Relaxed structures from a DFT study of these cases:
- Pt (Fm-3m)
- pseudomorphic Pt on Ag(111)

They can include metastable forms and reference structures, such as a clean host or a free molecule. Learned potentials proposed many of the starting structures, and made any amorphous part.

Whole layers (Ag8Pt), relaxed in r2SCAN+rVV10 with the first 2 atoms held:
9
Lattice="2.8829 0 0 1.4414 2.4966 0 0 0 38.5" pbc="T T F"
Ag 1.441 0.832 2
Ag 2.883 1.664 4.354
Ag 4.322 2.495 6.709
Ag 1.437 0.83 9.067
Ag 2.877 1.661 11.427
Ag 4.317 2.492 13.792
Ag 1.433 0.827 16.152
Ag 2.874 1.659 18.493
Pt 4.316 2.492 20.761

Whole layers (Ag8Pt), relaxed in r2SCAN+rVV10 with the first 2 atoms held:
9
Lattice="2.8829 0 0 1.4414 2.4966 0 0 0 38.5" pbc="T T F"
Ag 1.441 0.832 2
Ag 2.883 1.664 4.354
Ag 4.323 2.496 6.707
Ag 1.44 0.832 9.064
Ag 2.881 1.664 11.422
Ag 4.322 2.496 13.786
Ag 1.439 0.831 16.144
Ag 2.881 1.664 18.49
Pt 1.44 0.831 20.764

Whole layers (Ag8Pt), relaxed in PBEsol with the first 2 atoms held:
9
Lattice="2.8668 0 0 1.4334 2.4827 0 0 0 38.2848" pbc="T T F"
Ag 1.433 0.828 1.989
Ag 2.867 1.655 4.33
Ag 0.003 0.002 6.666
Ag 1.439 0.831 9.01
Ag 2.875 1.66 11.353
Ag 0.011 0.006 13.701
Ag 1.446 0.835 16.043
Ag 2.88 1.663 18.369
Pt 0.014 0.008 20.626

Whole layers (Ag8Pt), relaxed in rev-vdW-DF2 with the first 2 atoms held:
9
Lattice="2.9051 0 0 1.4526 2.5159 0 0 0 38.7976" pbc="T T F"
Ag 1.453 0.839 2.015
Ag 2.905 1.677 4.388
Ag 0.001 0.001 6.757
Ag 1.455 0.84 9.131
Ag 2.909 1.679 11.506
Ag 0.004 0.003 13.887
Ag 1.458 0.842 16.263
Ag 2.911 1.681 18.619
Pt 0.006 0.004 20.899

Whole layers (Ag8Pt), relaxed in RPBE with the first 2 atoms held:
9
Lattice="2.9775 0 0 1.4888 2.5786 0 0 0 39.7643" pbc="T T F"
Ag 1.489 0.86 2.066
Ag 2.978 1.719 4.497
Ag 0 0 6.924
Ag 1.489 0.86 9.355
Ag 2.978 1.719 11.79
Ag 0 0 14.235
Ag 1.489 0.859 16.673
Ag 2.977 1.719 19.091
Pt 4.466 2.578 21.386

Whole layers (Ag8Pt2, net moment 0.6 μB), relaxed in r2SCAN+rVV10 with the first 2 atoms held:
10
Lattice="2.8829 0 0 1.4414 2.4966 0 0 0 38.5" pbc="T T F"
Ag 1.441 0.832 2
Ag 2.883 1.664 4.354
Ag 0.001 0.001 6.705
Ag 1.442 0.833 9.06
Ag 2.884 1.666 11.415
Ag 0.002 0.002 13.776
Ag 1.444 0.835 16.132
Ag 2.886 1.667 18.471
Pt 0.003 0.003 20.749
Pt 1.445 0.835 22.957

Whole layers (Ag8Pt2, net moment 0.6 μB), relaxed in r2SCAN+rVV10 with the first 2 atoms held:
10
Lattice="2.8829 0 0 1.4414 2.4966 0 0 0 38.5" pbc="T T F"
Ag 1.441 0.832 2
Ag 2.883 1.664 4.354
Ag 0 0 6.705
Ag 1.441 0.832 9.061
Ag 2.882 1.664 11.416
Ag 2.882 0 13.778
Ag 1.441 0.832 16.133
Ag 2.882 1.664 18.472
Pt 2.882 0 20.759
Pt 2.882 1.664 22.973

Whole layers (Ag8Pt2), relaxed in PBEsol with the first 2 atoms held:
10
Lattice="2.8668 0 0 1.4334 2.4827 0 0 0 38.2848" pbc="T T F"
Ag 1.433 0.828 1.989
Ag 2.867 1.655 4.33
Ag 1.432 2.48 6.666
Ag 1.43 0.822 9.009
Ag 2.863 1.648 11.352
Ag 1.429 2.474 13.699
Ag 1.431 0.82 16.041
Ag 2.866 1.649 18.367
Pt 1.434 2.478 20.639
Pt 1.435 0.823 22.845

Whole layers (Ag8Pt2), relaxed in rev-vdW-DF2 with the first 2 atoms held:
10
Lattice="2.9051 0 0 1.4526 2.5159 0 0 0 38.7976" pbc="T T F"
Ag 1.453 0.839 2.015
Ag 2.905 1.677 4.388
Ag 0 0 6.755
Ag 1.453 0.839 9.128
Ag 2.906 1.678 11.502
Ag 0.001 0.001 13.882
Ag 1.454 0.839 16.256
Ag 2.906 1.678 18.612
Pt 0.001 0.001 20.903
Pt 1.454 0.84 23.125

Whole layers (Ag8Pt2, net moment 0.4 μB), relaxed in RPBE with the first 2 atoms held:
10
Lattice="2.9775 0 0 1.4888 2.5786 0 0 0 39.7643" pbc="T T F"
Ag 1.489 0.86 2.066
Ag 2.978 1.719 4.497
Ag 0.001 0.001 6.921
Ag 1.49 0.861 9.352
Ag 2.98 1.721 11.784
Ag 0.003 0.003 14.226
Ag 1.493 0.863 16.662
Ag 2.982 1.723 19.08
Pt 0.005 0.004 21.393
Pt 1.493 0.864 23.588

Whole layers (Ag8Pt3, net moment 1.2 μB), relaxed in r2SCAN+rVV10 with the first 2 atoms held:
11
Lattice="2.8829 0 0 1.4414 2.4966 0 0 0 38.5" pbc="T T F"
Ag 1.441 0.832 2
Ag 2.883 1.664 4.354
Ag 2.882 0.002 6.705
Ag 1.441 0.836 9.063
Ag 2.882 1.67 11.42
Ag 2.881 0.008 13.783
Ag 1.44 0.842 16.139
Ag 2.881 1.677 18.483
Pt 2.881 0.013 20.765
Pt 1.439 0.846 22.942
Pt 2.881 1.679 25.127

Whole layers (Ag8Pt3, net moment 0.8 μB), relaxed in r2SCAN+rVV10 with the first 2 atoms held:
11
Lattice="2.8829 0 0 1.4414 2.4966 0 0 0 38.5" pbc="T T F"
Ag 1.441 0.832 2
Ag 2.883 1.664 4.354
Ag 0 0 6.705
Ag 1.441 0.832 9.062
Ag 2.883 1.665 11.418
Ag 2.883 0.001 13.781
Ag 1.441 0.833 16.138
Ag 2.882 1.665 18.481
Pt 2.883 0.001 20.759
Pt 1.441 0.833 22.951
Pt 2.883 0.001 25.148

Whole layers (Ag8Pt3), relaxed in PBEsol with the first 2 atoms held:
11
Lattice="2.8668 0 0 1.4334 2.4827 0 0 0 38.2848" pbc="T T F"
Ag 1.433 0.828 1.989
Ag 2.867 1.655 4.33
Ag 1.433 2.477 6.664
Ag 1.433 0.815 9.007
Ag 2.867 1.637 11.348
Ag 1.434 2.46 13.695
Ag 1.434 0.802 16.035
Ag 2.867 1.627 18.37
Pt 1.434 2.454 20.646
Pt 1.434 0.799 22.825
Pt 2.867 1.626 25.011

Whole layers (Ag8Pt3), relaxed in rev-vdW-DF2 with the first 2 atoms held:
11
Lattice="2.9051 0 0 1.4526 2.5159 0 0 0 38.7976" pbc="T T F"
Ag 1.453 0.839 2.015
Ag 2.905 1.677 4.388
Ag 0 0 6.756
Ag 1.452 0.839 9.132
Ag 2.905 1.678 11.508
Ag 2.905 0.001 13.889
Ag 1.452 0.84 16.264
Ag 2.905 1.679 18.629
Pt 2.905 0.001 20.926
Pt 1.452 0.84 23.114
Pt 2.905 1.679 25.309

Whole layers (Ag8Pt3, net moment 0.3 μB), relaxed in RPBE with the first 2 atoms held:
11
Lattice="2.9775 0 0 1.4888 2.5786 0 0 0 39.7643" pbc="T T F"
Ag 1.489 0.86 2.066
Ag 2.978 1.719 4.497
Ag 1.489 2.578 6.921
Ag 1.489 0.859 9.355
Ag 2.978 1.718 11.788
Ag 1.489 2.578 14.23
Ag 1.489 0.858 16.666
Ag 2.978 1.718 19.095
Pt 1.489 2.577 21.416
Pt 1.489 0.858 23.571
Pt 2.978 1.717 25.739

Whole layers (Ag8Pt), relaxed in r2SCAN+rVV10 with the first 2 atoms held:
9
Lattice="2.8829 0 0 1.4414 2.4966 0 0 0 38.5" pbc="T T F"
Ag 1.441 0.832 2
Ag 2.883 1.664 4.354
Ag 4.323 2.496 6.708
Ag 1.439 0.831 9.07
Ag 2.879 1.662 11.435
Ag 4.32 2.494 13.797
Ag 1.436 0.829 16.133
Pt 2.877 1.661 18.43
Ag 4.319 2.493 20.724

Whole layers (Ag8Pt), relaxed in r2SCAN+rVV10 with the first 2 atoms held:
9
Lattice="2.8829 0 0 1.4414 2.4966 0 0 0 38.5" pbc="T T F"
Ag 1.441 0.832 2
Ag 2.883 1.664 4.354
Ag 2.883 0 6.708
Ag 1.441 0.833 9.07
Ag 2.882 1.665 11.435
Ag 2.882 0.001 13.798
Ag 1.441 0.833 16.135
Pt 2.882 1.666 18.441
Ag 1.441 0.834 20.745

Whole layers (Ag8Pt), relaxed in PBEsol with the first 2 atoms held:
9
Lattice="2.8668 0 0 1.4334 2.4827 0 0 0 38.2848" pbc="T T F"
Ag 1.433 0.828 1.989
Ag 2.867 1.655 4.33
Ag 0.003 0.002 6.667
Ag 1.439 0.831 9.014
Ag 2.875 1.66 11.364
Ag 0.01 0.007 13.71
Ag 1.445 0.835 16.034
Pt 2.879 1.663 18.322
Ag 0.012 0.008 20.601

Whole layers (Ag8Pt), relaxed in rev-vdW-DF2 with the first 2 atoms held:
9
Lattice="2.9051 0 0 1.4526 2.5159 0 0 0 38.7976" pbc="T T F"
Ag 1.453 0.839 2.015
Ag 2.905 1.677 4.388
Ag 4.357 2.516 6.758
Ag 1.451 0.838 9.136
Ag 2.904 1.676 11.519
Ag 4.356 2.515 13.898
Ag 1.45 0.837 16.252
Pt 2.903 1.676 18.561
Ag 4.355 2.514 20.868

Whole layers (Ag8Pt), relaxed in RPBE with the first 2 atoms held:
9
Lattice="2.9775 0 0 1.4888 2.5786 0 0 0 39.7643" pbc="T T F"
Ag 1.489 0.86 2.066
Ag 2.978 1.719 4.497
Ag 4.465 2.578 6.926
Ag 1.487 0.859 9.363
Ag 2.975 1.718 11.807
Ag 4.463 2.577 14.25
Ag 1.485 0.857 16.666
Pt 2.973 1.717 18.995
Ag 4.462 2.576 21.312
